Relaxed point defects in LaY3O6 (Ia-3)

Each is one defect in a periodic cell, named by the atoms that it adds and removes. Nearby atoms may have rearranged, and its site needn't be the most stable one. Unless it was free, the lattice is the bulk crystal's, which may come from another functional.

One interstitial F atom (FLa8O48Y24, charge +1, atomic moments summing to 1.7 μB), loosely relaxed in r2SCAN:
81
Lattice="0 0 -10.8015 0 10.8015 0 10.8015 0 0" pbc="T T T"
Y 2.703 3.02 -10.798
La 5.39 5.41 -10.798
La 10.776 5.376 -10.786
La 10.795 0.062 -10.741
O 3.83 1.412 -9.66
O 6.955 4.001 -9.67
O 1.574 6.832 -9.705
O 9.208 9.38 -9.721
O 9.597 1.763 -9.461
O 1.138 3.823 -9.359
O 6.522 7 -9.389
O 4.213 9.199 -9.407
O 1.61 9.532 -9.262
O 6.806 1.112 -9.215
O 3.981 4.279 -9.218
O 9.38 6.53 -9.211
Y 5.411 2.715 -8.422
Y 10.755 8.11 -8.393
Y 3.092 0.019 -8.091
Y 2.385 5.41 -8.11
Y 7.781 5.402 -8.101
F 0.02 10.775 -8.105
Y 8.438 10.795 -8.102
Y 10.745 2.695 -7.816
Y 5.404 8.088 -7.782
O 9.38 4.272 -6.988
O 3.976 6.532 -6.983
O 6.804 9.682 -6.986
O 1.587 1.293 -6.94
O 4.236 1.61 -6.796
O 6.528 3.806 -6.815
O 1.134 6.982 -6.839
O 9.589 9.035 -6.744
O 9.205 1.416 -6.493
O 1.586 3.975 -6.505
O 6.947 6.801 -6.533
O 3.829 9.402 -6.54
La 10.799 10.74 -5.475
La 5.418 0.016 -5.39
Y 8.103 3.01 -5.385
La 5.39 5.39 -5.405
La 10.776 5.428 -5.417
Y 2.703 7.787 -5.405
Y 8.056 8.371 -5.377
Y 2.713 2.424 -5.277
O 6.974 1.424 -4.251
O 9.216 6.816 -4.25
O 1.571 9.383 -4.294
O 3.824 3.994 -4.229
O 1.093 1.545 -3.993
O 9.684 3.834 -3.989
O 4.271 6.979 -3.999
O 6.513 9.252 -3.976
O 9.395 9.705 -3.858
O 3.973 1.146 -3.802
O 6.812 4.271 -3.819
O 1.409 6.539 -3.825
Y 5.407 2.706 -2.988
Y 10.785 8.109 -3.01
Y 2.358 0.002 -2.705
Y 2.989 5.401 -2.701
Y 8.404 5.399 -2.701
Y 7.801 10.799 -2.698
Y 10.787 2.693 -2.392
Y 5.409 8.097 -2.415
O 1.41 4.261 -1.576
O 6.812 6.528 -1.583
O 3.969 9.655 -1.602
O 9.394 1.103 -1.543
O 6.506 1.545 -1.423
O 4.274 3.821 -1.402
O 9.681 6.967 -1.415
O 1.092 9.254 -1.416
O 9.213 3.984 -1.153
O 3.824 6.806 -1.172
O 1.572 1.42 -1.115
O 6.965 9.378 -1.145
Y 2.705 8.37 -0.135
Y 8.058 2.426 -0.022
Y 8.1 7.79 -0.021
La 5.408 10.789 -0.013

One interstitial F atom (FLa16O96Y48, charge -1), relaxed in r2SCAN:
161
Lattice="-10.8015 -10.8015 0 -10.8015 0 -10.8015 0 -10.8015 -10.8015" pbc="T T T"
La -21.548 -21.547 -21.549
O -12.374 -12.211 -20.475
O -15.08 -14.621 -20.188
F -20.136 -20.136 -20.136
O -17.628 -17.329 -20.002
Y -13.813 -16.197 -18.901
Y -13.197 -10.794 -18.91
Y -16.199 -13.497 -18.592
Y -10.721 -8.156 -18.645
O -17.614 -15.053 -17.773
O -14.788 -11.93 -17.78
O -17.329 -20.002 -17.628
O -15.054 -17.773 -17.614
O -11.933 -12.386 -17.607
O -9.356 -9.712 -17.596
O -20.003 -17.628 -17.329
O -14.623 -14.784 -17.327
O -12.373 -9.39 -17.336
Y -13.498 -18.592 -16.198
La -16.21 -16.209 -16.21
Y -18.901 -13.813 -16.197
Y -13.503 -13.195 -16.203
La -10.822 -10.79 -16.166
Y -8.106 -8.424 -16.179
O -14.621 -20.188 -15.08
O -17.774 -17.614 -15.054
O -12.385 -14.792 -15.081
O -9.224 -12.224 -15.058
O -14.611 -9.385 -15.083
O -11.931 -17.781 -14.788
O -17.327 -14.623 -14.784
O -15.081 -12.384 -14.792
O -11.927 -6.985 -14.787
O -9.67 -9.22 -14.733
O -14.784 -17.327 -14.623
O -20.188 -15.08 -14.621
O -9.385 -15.083 -14.611
O -12.232 -11.95 -14.598
O -6.813 -9.676 -14.61
Y -16.197 -18.901 -13.813
Y -10.801 -13.505 -13.812
Y -18.592 -16.198 -13.498
Y -13.195 -16.203 -13.503
Y -13.812 -10.8 -13.505
Y -8.414 -10.802 -13.496
Y -3.004 -10.799 -13.502
Y -13.193 -5.403 -13.505
Y -10.794 -18.91 -13.197
Y -16.203 -13.502 -13.195
Y -5.403 -13.505 -13.193
Y -10.802 -8.096 -13.182
O -12.212 -20.475 -12.374
O -9.39 -17.336 -12.373
O -14.792 -15.081 -12.385
O -17.608 -11.933 -12.386
O -6.816 -11.93 -12.383
O -12.214 -9.673 -12.386
O -9.382 -6.528 -12.378
O -11.95 -14.598 -12.232
O -20.475 -12.374 -12.211
O -9.674 -12.386 -12.214
O -15.058 -9.224 -12.224
O -4.275 -9.226 -12.225
O -6.524 -6.986 -12.211
O -11.935 -3.82 -12.22
O -14.599 -12.232 -11.95
O -12.386 -17.607 -11.934
O -17.781 -14.788 -11.93
O -6.986 -14.787 -11.927
O -3.821 -12.22 -11.935
O -9.216 -9.386 -11.91
O -12.383 -6.816 -11.931
La -10.79 -16.166 -10.821
Y -13.505 -13.812 -10.801
Y -18.91 -13.197 -10.794
Y -8.097 -13.182 -10.801
La -16.166 -10.822 -10.79
La -10.804 -10.804 -10.804
La -5.401 -10.798 -10.803
Y -13.496 -8.414 -10.803
Y -2.705 -8.402 -10.806
Y -8.102 -7.786 -10.795
La -10.803 -5.4 -10.798
La -5.402 -5.396 -10.795
Y -13.501 -3.003 -10.798
Y -8.156 -18.645 -10.721
O -9.221 -14.733 -9.67
O -12.386 -12.214 -9.674
O -17.596 -9.356 -9.712
O -6.985 -9.381 -9.675
O -14.61 -6.813 -9.676
O -3.828 -6.813 -9.671
O -9.212 -4.02 -9.681
O -9.712 -17.596 -9.356
O -15.083 -14.611 -9.385
O -17.336 -12.373 -9.39
O -6.529 -12.379 -9.381
O -11.911 -9.216 -9.387
O -1.23 -9.204 -9.373
O -9.676 -6.985 -9.381
O -12.224 -15.058 -9.224
O -9.386 -11.911 -9.216
O -14.733 -9.67 -9.221
O -4.02 -9.682 -9.212
O -6.819 -6.527 -9.215
O -12.225 -4.274 -9.226
O -9.373 -1.23 -9.205
Y -10.803 -13.496 -8.414
Y -16.179 -8.106 -8.424
Y -5.402 -8.098 -8.41
Y -10.806 -2.705 -8.402
Y -18.645 -10.721 -8.156
Y -8.424 -16.179 -8.106
Y -13.182 -10.801 -8.097
Y -7.786 -10.795 -8.101
Y -8.411 -5.402 -8.098
Y -2.996 -5.407 -8.102
Y -10.796 -8.101 -7.787
Y -5.419 -2.684 -7.794
O -14.787 -11.927 -6.985
O -9.381 -9.675 -6.985
O -12.212 -6.523 -6.986
O -1.401 -6.544 -6.998
O -6.817 -4.268 -6.981
O -9.676 -14.61 -6.813
O -11.931 -12.383 -6.816
O -6.527 -9.215 -6.819
O -4.268 -6.981 -6.817
O -9.672 -3.828 -6.813
O -6.986 -12.211 -6.523
O -12.379 -9.381 -6.529
O -9.215 -6.819 -6.528
O -3.817 -3.987 -6.531
O -6.998 -1.4 -6.545
Y -13.505 -13.193 -5.403
La -10.798 -10.803 -5.4
La -5.397 -10.795 -5.402
Y -8.098 -8.411 -5.402
Y -2.685 -7.794 -5.419
La -10.795 -5.402 -5.396
La -5.399 -5.398 -5.399
La -0.002 -5.417 -5.419
Y -8.102 -2.996 -5.407
La -5.419 -0.002 -5.417
O -9.226 -12.225 -4.274
O -6.981 -6.817 -4.268
O -1.584 -3.989 -4.277
O -9.681 -9.212 -4.02
O -6.531 -3.817 -3.987
O -4.278 -1.584 -3.989
O -12.22 -11.935 -3.82
O -6.812 -9.671 -3.828
O -3.987 -6.531 -3.817
Y -10.799 -13.501 -3.004
Y -5.407 -8.101 -2.996
Y -8.402 -10.806 -2.705
Y -7.794 -5.419 -2.685
O -3.989 -4.277 -1.584
O -6.544 -6.998 -1.401
O -9.204 -9.373 -1.231
La -5.417 -5.419 -0.002
